Relaxed structures from a DFT study of Al(C2H5)(EtCp) adsorbed on Al/Co-terminated CoAl(110)

They can include metastable forms and reference structures, such as a clean host or a free molecule. Learned potentials proposed many of the starting structures, and made any amorphous part.

A slab (Al57C9Co56H14), relaxed in rev-vdW-DF2 with the first 56 atoms held:
136
Lattice="13.9062 0 0 -4.6354 11.472 0 0 0 25" pbc="T T F"
Al 0 0 6
Al 6.953 0 6
Co 4.635 0.819 6
Co 11.589 0.819 6
Al 2.318 1.639 6
Al 9.271 1.639 6
Co 0 2.458 6
Co 6.953 2.458 6
Al 4.635 3.278 6
Al 11.589 3.278 6
Co 2.318 4.097 6
Co 9.271 4.097 6
Al 0 4.917 6
Al 6.953 4.917 6
Co -2.318 5.736 6
Co 4.635 5.736 6
Al 2.318 6.555 6
Al 9.271 6.555 6
Co 0 7.375 6
Co 6.953 7.375 6
Al -2.318 8.194 6
Al 4.635 8.194 6
Co 2.318 9.014 6
Co 9.271 9.014 6
Al 0 9.833 6
Al 6.953 9.833 6
Co -2.318 10.653 6
Co 4.635 10.653 6
Al 3.477 0 8.007
Al 10.43 0 8.007
Co 1.159 0.819 8.007
Co 8.112 0.819 8.007
Al 5.794 1.639 8.007
Al 12.747 1.639 8.007
Co 3.477 2.458 8.007
Co 10.43 2.458 8.007
Al 1.159 3.278 8.007
Al 8.112 3.278 8.007
Co -1.159 4.097 8.007
Co 5.794 4.097 8.007
Al 3.477 4.917 8.007
Al 10.43 4.917 8.007
Co 1.159 5.736 8.007
Co 8.112 5.736 8.007
Al -1.159 6.555 8.007
Al 5.794 6.555 8.007
Co 3.477 7.375 8.007
Co 10.43 7.375 8.007
Al 1.159 8.194 8.007
Al 8.112 8.194 8.007
Co -1.159 9.014 8.007
Co 5.794 9.014 8.007
Al -3.477 9.833 8.007
Al 3.477 9.833 8.007
Co 1.159 10.653 8.007
Co 8.112 10.653 8.007
Al 6.953 0.001 10.034
Co 4.64 0.82 9.997
Co 11.583 0.832 10.001
Al 2.324 1.641 10.022
Co 6.968 2.448 10.022
Co 0.001 2.464 9.994
Al 4.629 3.276 9.996
Al 11.588 3.274 10.041
Co 2.319 4.098 9.997
Co 9.276 4.081 10.018
Al 0.002 4.917 10.023
Al 6.944 4.924 10.01
Co -2.314 5.727 10
Co 4.625 5.737 9.985
Al 2.315 6.556 10.012
Al 9.275 6.562 9.996
Co -0.002 7.375 9.991
Co 6.955 7.375 9.98
Al -2.318 8.194 10.022
Al 4.631 8.195 9.999
Co 2.308 9.016 9.983
Co 9.277 9.008 9.995
Al -0.004 9.833 10.01
Al 6.96 9.823 9.999
Co -2.314 10.655 9.997
Co 4.623 10.669 10.002
Al -4.628 11.466 10.006
Al 9.279 1.637 10.056
Co 1.159 0.809 11.938
Co 3.507 2.482 11.946
Co 5.766 4.114 11.933
Co 1.169 5.741 11.939
Co 8.099 5.769 11.932
Co 3.471 7.382 11.932
Co 10.407 7.362 11.942
Co -1.155 9.024 11.942
Co 5.791 9.007 11.912
Co 1.133 10.637 11.936
Co 8.125 10.632 11.919
Co -1.149 4.098 11.971
Al 5.83 11.426 12.044
Al 3.473 0.014 12.13
Co 8.132 0.813 12.07
Al 12.775 1.61 12.06
Al 5.802 1.662 12.108
Co 10.441 2.446 12.103
Al 1.186 3.273 12.112
Al 8.107 3.286 12.083
Al 10.389 4.927 12.084
Al -1.163 6.573 12.103
Al 5.776 6.577 12.078
Al 1.157 8.188 12.13
Al -3.476 9.82 12.135
Al 3.47 9.809 12.07
Al 3.485 4.937 12.163
Al 8.095 8.188 12.16
C 9.042 0.636 13.933
Al 7.091 4.755 13.893
C 7.894 1.512 13.998
C 10.271 1.492 13.955
H -1.324 4.108 13.995
C 9.875 2.881 14.088
C 8.361 2.928 14.261
H 11.173 1.114 14.446
H 4.416 11.133 14.43
H 6.983 1.173 14.502
H 10.313 4.883 14.778
C 10.64 3.844 14.986
C 12.157 3.776 14.979
H 12.541 2.764 15.171
H 8.114 3.217 15.303
H 6.008 6.294 15.604
H -1.321 4.457 15.729
C 6.527 5.325 15.703
H 4.698 4.118 15.821
H 10.292 3.641 16.02
H 7.427 5.524 16.312
C 5.615 4.304 16.403
H 6.111 3.327 16.536
H 5.306 4.643 17.405

A slab (Al57C9Co56H14), relaxed in rev-vdW-DF2 with the first 56 atoms held:
136
Lattice="13.9062 0 0 -4.6354 11.472 0 0 0 25" pbc="T T F"
Al 0 0 6
Al 6.953 0 6
Co 4.635 0.819 6
Co 11.589 0.819 6
Al 2.318 1.639 6
Al 9.271 1.639 6
Co 0 2.458 6
Co 6.953 2.458 6
Al 4.635 3.278 6
Al 11.589 3.278 6
Co 2.318 4.097 6
Co 9.271 4.097 6
Al 0 4.917 6
Al 6.953 4.917 6
Co -2.318 5.736 6
Co 4.635 5.736 6
Al 2.318 6.555 6
Al 9.271 6.555 6
Co 0 7.375 6
Co 6.953 7.375 6
Al -2.318 8.194 6
Al 4.635 8.194 6
Co 2.318 9.014 6
Co 9.271 9.014 6
Al 0 9.833 6
Al 6.953 9.833 6
Co -2.318 10.653 6
Co 4.635 10.653 6
Al 3.477 0 8.007
Al 10.43 0 8.007
Co 1.159 0.819 8.007
Co 8.112 0.819 8.007
Al 5.794 1.639 8.007
Al 12.747 1.639 8.007
Co 3.477 2.458 8.007
Co 10.43 2.458 8.007
Al 1.159 3.278 8.007
Al 8.112 3.278 8.007
Co -1.159 4.097 8.007
Co 5.794 4.097 8.007
Al 3.477 4.917 8.007
Al 10.43 4.917 8.007
Co 1.159 5.736 8.007
Co 8.112 5.736 8.007
Al -1.159 6.555 8.007
Al 5.794 6.555 8.007
Co 3.477 7.375 8.007
Co 10.43 7.375 8.007
Al 1.159 8.194 8.007
Al 8.112 8.194 8.007
Co -1.159 9.014 8.007
Co 5.794 9.014 8.007
Al -3.477 9.833 8.007
Al 3.477 9.833 8.007
Co 1.159 10.653 8.007
Co 8.112 10.653 8.007
Al 6.949 -0.001 10.009
Co 4.638 0.82 9.996
Co 11.575 0.835 10.002
Al 2.324 1.634 10.005
Al 9.272 1.64 10.039
Co -0.006 2.473 10.006
Co 6.958 2.457 9.996
Al 4.642 3.278 10.022
Co 2.323 4.1 9.986
Co 9.284 4.087 10.022
Al 0 4.916 10.04
Al 6.945 4.914 9.994
Co -2.308 5.721 10.022
Co 4.637 5.735 9.998
Al 2.321 6.557 10.011
Al 9.264 6.564 10.012
Co 0.002 7.369 9.998
Co 6.943 7.376 9.984
Al -2.312 8.2 9.995
Al 4.631 8.194 10.015
Co 2.314 9.014 9.994
Co 9.273 9.014 9.98
Al -0.002 9.83 10.025
Al 6.948 9.834 9.998
Co -2.312 10.647 9.995
Co 4.626 10.655 9.984
Al -4.63 11.463 10.002
Al 11.596 3.277 10.058
Co 1.172 0.808 11.921
Co 8.085 0.801 11.938
Co 3.475 2.446 11.935
Co 5.827 4.12 11.944
Co 1.19 5.752 11.941
Co 8.075 5.75 11.932
Co 3.474 7.37 11.94
Co 10.429 7.408 11.929
Co -1.191 8.995 11.946
Co 5.793 9.021 11.929
Co 8.103 10.642 11.913
Co 1.165 10.661 11.941
Al 12.774 1.589 12.047
Al 5.789 1.653 12.128
Co 10.462 2.452 12.082
Al 1.188 3.272 12.055
Al 8.124 3.296 12.109
Co -1.143 4.074 12.106
Al 3.502 4.909 12.123
Al 10.427 4.929 12.073
Al -1.174 6.557 12.111
Al 1.149 8.206 12.129
Al 8.097 8.211 12.076
Al 3.475 9.819 12.13
Al 5.782 11.447 12.075
Al -1.158 11.456 12.133
Al 5.796 6.577 12.162
Al -3.497 9.833 12.159
C 11.4 2.321 13.944
Al 9.362 6.366 13.892
C -1.288 3.206 14.034
C 10.215 3.154 14.003
C -1.777 4.568 14.023
C 10.632 4.588 14.26
H 11.426 1.345 14.443
H 0.427 1.934 14.475
H 9.321 2.782 14.513
H -1.187 5.348 14.514
H 1.204 4.439 14.586
C -0.152 2.752 14.947
H 10.426 4.861 15.316
C 0.791 3.853 15.426
H 8.308 7.965 15.575
C 9.047 7.152 15.68
H -3.104 8.468 15.709
H -0.633 2.287 15.829
H 1.64 3.418 15.971
H 0.279 4.557 16.098
H 8.572 6.393 16.328
C 10.335 7.687 16.328
H 11.089 6.894 16.466
H 10.147 8.122 17.323
